Relaxed point defects in Na6Mg3Si4Se12 (P2)

Each is one defect in a periodic cell, named by the atoms that it adds and removes. Nearby atoms may have rearranged, and its site needn't be the most stable one. Unless it was free, the lattice is the bulk crystal's, which may come from another functional.

One Na vacancy (Mg18Na35Se72Si24, charge -1), relaxed in r2SCAN+rVV10:
149
Lattice="2.2506 0 14.9581 8.8846 -11.5751 -7.4673 8.8846 11.5751 -7.4673" pbc="T T T"
Si 17.759 -0.006 -13.811
Na 13.328 -3.66 -11.193
Na 13.438 -0.096 -11.22
Na 13.416 3.744 -11.16
Se 11.221 -7.69 -9.257
Se 11.232 3.88 -9.256
Se 11.084 -3.852 -9.186
Se 11.097 0.01 -9.188
Se 14.374 1.807 -9.202
Se 11.089 7.718 -9.181
Se 14.46 -1.949 -9.096
Se 17.783 0.007 -9.109
Si 12.226 -5.748 -8.607
Si 15.569 -0.006 -8.582
Si 12.228 5.822 -8.6
Mg 12.231 -1.903 -7.467
Mg 12.256 1.886 -7.471
Na 8.9 3.849 -7.467
Na 15.569 3.841 -7.461
Mg 8.887 7.704 -7.467
Si 12.214 -5.754 -6.326
Si 8.893 -0.034 -6.333
Si 15.557 -0.04 -6.308
Si 12.216 5.826 -6.319
Se 9.993 -1.967 -5.822
Se 16.66 -1.973 -5.791
Se 9.983 9.626 -5.83
Se 10.068 -9.767 -5.723
Se 10.039 -5.663 -5.679
Se 13.353 -3.857 -5.745
Se 13.345 0.011 -5.736
Se 10.051 1.797 -5.656
Se 13.222 3.885 -5.669
Se 10.041 5.912 -5.664
Se 16.718 1.792 -5.627
Na 11.027 -7.83 -3.766
Na 7.779 -5.824 -3.73
Na 14.429 -5.712 -3.715
Na 4.459 -3.701 -3.738
Na 11.098 -3.7 -3.721
Na 4.448 -0.158 -3.735
Na 11.111 -0.159 -3.724
Na 17.789 -0.159 -3.718
Na 7.779 1.973 -3.73
Na 14.453 1.975 -3.718
Na 11.115 3.807 -3.722
Na 7.779 5.87 -3.729
Na 11.114 7.915 -3.733
Se 9.001 -7.709 -1.782
Se 5.519 -5.662 -1.78
Se 12.184 -5.674 -1.771
Se 5.507 1.797 -1.802
Se 12.177 1.796 -1.791
Se 9.005 3.877 -1.771
Se 15.685 3.883 -1.775
Se 5.516 5.912 -1.795
Se 12.182 5.907 -1.786
Se 8.869 -3.877 -1.7
Se 15.549 -3.855 -1.702
Se 2.214 0.012 -1.722
Se 8.878 0.023 -1.692
Se 15.55 0.034 -1.691
Se 8.868 7.719 -1.713
Se 5.565 -1.966 -1.638
Se 12.236 -1.967 -1.635
Si 10.004 -5.786 -1.115
Si 6.666 -0.034 -1.125
Si 13.344 -0.036 -1.12
Si 10.009 5.826 -1.129
Mg 9.985 -9.656 -0.015
Mg 6.679 -3.895 0.009
Mg 13.346 -3.886 0.014
Mg 3.327 -1.903 0.008
Mg 10.004 -1.93 0.004
Mg 16.706 -1.884 0.019
Mg 3.303 1.886 0.013
Mg 10.01 1.906 0.016
Mg 16.709 1.918 0.047
Na 6.659 3.849 0.008
Na 13.354 3.851 0.014
Mg 6.67 7.704 0.008
Mg 13.347 7.689 0.019
Mg 9.987 9.691 0.014
Si 10.014 -5.743 1.162
Si 6.667 -0.041 1.15
Si 13.351 -0.035 1.157
Si 10.003 5.826 1.152
Se 4.473 -3.852 1.728
Se 11.156 -3.845 1.745
Se 7.782 -1.968 1.657
Se 14.46 -1.962 1.667
Se 4.461 0.009 1.729
Se 11.134 0.014 1.709
Se 17.796 0.006 1.673
Se 11.144 7.719 1.735
Se 11.009 -7.693 1.805
Se 7.837 -5.672 1.818
Se 14.511 -5.669 1.817
Se 7.832 1.793 1.82
Se 14.496 1.806 1.829
Se 4.326 3.88 1.796
Se 11.011 3.881 1.795
Se 7.828 5.902 1.805
Se 14.509 5.9 1.804
Na 8.904 -7.777 3.749
Na 5.57 -5.71 3.744
Na 8.904 -3.685 3.749
Na 8.905 -0.159 3.75
Na 5.561 1.972 3.747
Na 8.905 3.804 3.749
Na 12.264 5.863 3.747
Na 8.904 7.887 3.75
Na 12.24 -9.6 3.751
Na 12.239 -5.711 3.755
Na 2.12 -0.096 3.761
Na 12.248 1.973 3.752
Se 9.974 -9.783 5.659
Se 9.972 -5.671 5.681
Se 3.312 1.806 5.67
Se 9.977 1.794 5.68
Se 6.798 3.882 5.702
Se 9.981 5.902 5.694
Se 6.653 -3.844 5.756
Se 3.348 -1.961 5.833
Se 10.027 -1.967 5.841
Se 6.674 0.014 5.79
Se 10.033 9.603 5.823
Si 7.795 -5.742 6.337
Si 4.457 -0.035 6.343
Si 11.142 -0.04 6.349
Si 7.806 5.827 6.347
Na 11.124 -7.734 7.493
Mg 11.13 -3.895 7.49
Mg 7.804 -1.93 7.495
Mg 7.799 1.906 7.483
Na 4.455 3.851 7.485
Si 7.804 -5.786 8.615
Si 4.464 -0.036 8.62
Si 7.8 5.826 8.628
Se 5.573 -1.967 9.135
Se 8.939 -3.878 9.2
Se 2.258 0.034 9.19
Se 8.932 0.023 9.191
Se 8.94 7.719 9.214
Se 8.807 -7.709 9.279
Se 5.631 1.796 9.291
Se 8.804 3.877 9.269
Na 6.694 3.806 11.222
Si 2.252 -0.04 13.807
